Relaxed point defects in SeAs5Na5Fe4O24 (I-4c2)

Each is one defect in a periodic cell, named by the atoms that it adds and removes. Nearby atoms may have rearranged, and its site needn't be the most stable one. Unless it was free, the lattice is the bulk crystal's, which may come from another functional.

One O vacancy (As20Fe16Na20O95Se4), relaxed in r2SCAN+rVV10:
155
Lattice="0 0 -12.1327 0 12.2015 0 12.2015 12.2015 -12.1327" pbc="T T T"
O 11.548 23.229 -23.289
Fe 12.164 15.254 -22.733
Fe 12.199 21.329 -22.72
O 11.563 17.109 -22.295
O 10.321 20.884 -22.168
O 9.643 12.652 -21.569
As 12.182 18.278 -21.237
O 11.714 14.668 -20.923
O 8.704 10.354 -20.299
O 9.572 16.391 -20.293
O 11.001 18.876 -20.178
Fe 8.908 12.261 -19.827
Fe 9.138 18.287 -19.758
Na 10.661 21.213 -19.758
As 10.665 15.218 -19.722
O 7.249 17.662 -19.2
O 9.659 13.966 -19.145
O 8.665 20.155 -19.143
O 6.571 9.771 -18.538
O 11.701 15.813 -18.529
Se 12.085 12.112 -18.185
Na 12.189 18.278 -18.196
O 8.632 11.747 -17.944
O 9.73 17.818 -17.897
O 10.375 21.883 -17.377
O 7.962 15.703 -17.302
O 6.726 7.271 -17.248
O 5.466 17.134 -17.228
O 11.651 13.36 -17.117
Fe 6.063 9.158 -16.669
As 9.153 10.667 -16.736
Na 9.203 13.709 -16.681
Fe 6.122 15.221 -16.668
As 9.155 16.757 -16.702
Na 9.171 19.808 -16.689
O 7.971 9.593 -16.163
O 5.48 11.014 -16.237
O 6.718 13.353 -16.249
O 11.584 19.488 -16.232
O 4.257 14.787 -16.108
O 10.337 15.701 -16.101
O 3.604 6.566 -15.509
O 9.683 11.711 -15.525
O 8.582 17.817 -15.518
As 6.096 12.19 -15.183
As 12.189 18.297 -15.193
O 6.579 15.785 -14.852
O 5.617 8.603 -14.849
O 11.686 21.897 -14.841
O 2.599 4.241 -14.229
O 3.492 10.348 -14.243
O 8.691 14.034 -14.238
O 9.573 20.144 -14.241
O 7.268 11.564 -14.131
O 4.928 12.805 -14.121
O 11.014 17.693 -14.122
Fe 3.014 6.123 -13.695
Na 7.597 9.128 -13.675
As 4.556 9.161 -13.656
Fe 3.054 12.226 -13.691
Fe 9.127 12.157 -13.705
As 7.626 15.224 -13.655
Na 10.686 15.238 -13.683
Na 4.583 15.253 -13.682
Fe 9.158 18.26 -13.703
As 1.53 3.058 -13.638
As 10.644 21.324 -13.649
O 4.917 5.462 -13.124
O 3.51 7.961 -13.07
O 9.596 10.325 -13.064
O 1.152 11.554 -13.119
O 11.015 12.813 -13.129
O 8.674 16.425 -13.069
O 7.253 18.921 -13.123
O 2.577 14.058 -13.047
O 0.466 3.644 -12.45
O 5.618 9.738 -12.464
O 6.564 14.646 -12.465
O 11.701 20.747 -12.454
Na 6.091 12.188 -12.157
Se 6.085 6.09 -12.146
Se 12.183 12.187 -12.147
Na 12.184 18.295 -12.146
O 2.433 5.628 -11.821
O 3.622 11.703 -11.822
O 8.533 12.651 -11.829
O 9.729 18.762 -11.825
O 0.608 1.157 -11.17
O 5.455 7.255 -11.159
O 7.942 8.667 -11.215
O 1.83 9.597 -11.201
O 10.315 14.758 -11.216
O 4.216 15.721 -11.229
O 6.713 17.123 -11.163
As 3.016 4.564 -10.636
Na 3.038 7.601 -10.616
Fe 6.098 9.149 -10.602
As 3.03 10.657 -10.627
Na 9.139 10.668 -10.636
Na 3.01 13.701 -10.614
As 9.106 13.717 -10.647
Fe 6.043 15.236 -10.605
Na 9.122 16.77 -10.623
As 9.141 19.814 -10.635
O 0.581 7.266 -10.151
O 6.676 11.025 -10.158
O 5.416 13.367 -10.205
O 4.225 9.588 -10.051
O 1.834 3.495 -10.042
O 7.92 14.773 -10.045
O 3.582 5.614 -9.442
O 2.45 11.707 -9.444
O 8.585 18.755 -9.441
As 5.979 12.184 -9.14
O 6.571 8.605 -8.78
O 5.596 15.778 -8.786
O 0.413 9.711 -8.741
O 2.561 7.942 -8.191
O 3.472 14.043 -8.171
O 1.156 5.467 -8.05
O 4.845 11.569 -8.064
O 7.146 12.842 -8.072
Na 1.489 3.005 -7.578
Fe 3.018 6.067 -7.628
As 1.503 9.125 -7.58
Na 4.563 9.145 -7.611
As 7.621 9.16 -7.585
Fe 2.929 12.183 -7.59
As 4.539 15.226 -7.587
Na 7.579 15.279 -7.599
O 4.922 6.726 -7.068
O 3.506 4.236 -7.001
O 2.562 10.312 -6.997
O 1.145 12.785 -6.986
O 0.458 8.53 -6.388
O 5.608 14.655 -6.398
Se 6.085 6.097 -6.082
Na 5.993 12.206 -6.082
O 2.452 6.57 -5.761
O 3.642 12.669 -5.75
O 4.238 8.671 -5.159
O 1.88 2.604 -5.148
O 0.671 11.02 -5.008
As 3.039 7.62 -4.567
As 3.056 13.732 -4.568
Fe 0.017 2.989 -4.525
Na 3.043 4.582 -4.54
Fe 0.016 9.191 -4.525
Na 3.014 10.691 -4.543
O 0.597 4.909 -4.097
O 1.864 8.683 -3.962
O 2.502 12.692 -3.36
O 0.478 2.489 -2.687
O 1.162 6.702 -1.989
Na 1.492 9.15 -1.538
